Relaxed structures: In0.25Ga0.75As/In0.5Al0.375Ga0.125As on InP(001)

Each layer is strained to the substrate's lattice, and an alloy is one quasirandom cell.

A superlattice of the two layers (Al7As48Ga20In21), relaxed in r2SCAN:
96
Lattice="8.3226 0 0 0 8.3226 0 0 0 34.4731" pbc="T T T"
Ga 4.216 4.17 0.747
Ga 8.268 4.171 0.724
Ga 4.225 8.307 0.746
In 8.267 8.302 0.673
As 2.074 4.179 1.983
As 2.164 8.302 2.041
As 6.17 0.006 2.249
As 6.246 4.153 2.189
In 2.09 2.094 3.544
Ga 6.229 2.091 3.605
In 2.092 6.225 3.582
Ga 6.231 6.23 3.564
As 4.24 2.087 5.047
As 8.241 2.078 5.028
As 4.272 6.231 5.022
As 8.213 6.242 5.004
Ga 4.21 4.174 6.368
Ga 8.269 4.175 6.365
Ga 4.212 8.304 6.373
Ga 8.271 8.306 6.369
As 2.088 4.248 7.635
As 2.079 8.229 7.655
As 6.243 0 7.789
As 6.229 4.158 7.769
In 2.097 2.088 9.111
Ga 6.23 2.091 9.126
Ga 2.095 6.226 9.092
Ga 6.232 6.229 9.12
As 8.317 6.163 10.437
As 8.219 2.158 10.521
As 4.173 6.243 10.496
As 4.268 2.074 10.579
Ga 4.205 4.176 11.883
Ga 8.27 4.179 11.885
Ga 4.215 8.304 11.904
In 8.271 8.301 11.953
As 2.078 4.153 13.138
As 2.201 0.012 13.269
As 6.232 4.184 13.325
As 6.119 8.307 13.455
Ga 6.197 2.123 14.741
In 2.117 6.201 14.737
In 2.119 2.127 14.775
Ga 6.197 6.205 14.767
As 8.204 2.083 16.141
As 8.226 6.242 16.122
As 4.252 6.136 16.247
As 4.278 2.191 16.268
Ga 4.225 4.177 17.704
In 8.265 4.175 17.698
In 4.219 8.313 17.707
In 8.256 8.312 17.696
As 2.188 4.162 19.062
As 2.073 0.011 19.178
As 6.136 4.254 19.231
As 6.242 8.233 19.348
In 2.122 2.126 20.695
In 6.204 2.119 20.744
In 2.119 6.21 20.684
Al 6.205 6.208 20.709
As 8.223 6.133 22.095
As 0.014 2.19 22.224
As 4.266 6.241 22.215
As 4.148 2.08 22.344
Al 4.184 4.195 23.604
Ga 8.289 4.201 23.6
Al 4.187 8.288 23.612
In 8.288 8.286 23.604
As 2.078 4.275 24.899
As 6.235 4.166 25.003
As 2.185 8.216 25.004
As 6.127 0.003 25.11
In 2.114 2.117 26.399
Al 6.215 2.115 26.403
Al 2.107 6.212 26.391
Al 6.215 6.214 26.394
As 0.001 6.242 27.665
As 8.217 2.077 27.788
As 4.161 6.138 27.769
As 4.274 2.184 27.892
Ga 4.193 4.203 29.28
In 8.294 4.202 29.294
In 4.191 8.283 29.294
In 8.289 8.278 29.3
As 2.195 4.17 30.684
As 6.128 4.286 30.778
As 2.081 8.322 30.812
As 6.238 8.201 30.908
In 2.134 2.127 32.306
In 6.205 2.122 32.252
In 2.129 6.202 32.321
Al 6.204 6.201 32.306
As 8.214 6.113 33.7
As 8.305 2.198 33.769
As 4.283 6.235 33.838
As 4.198 2.08 33.905
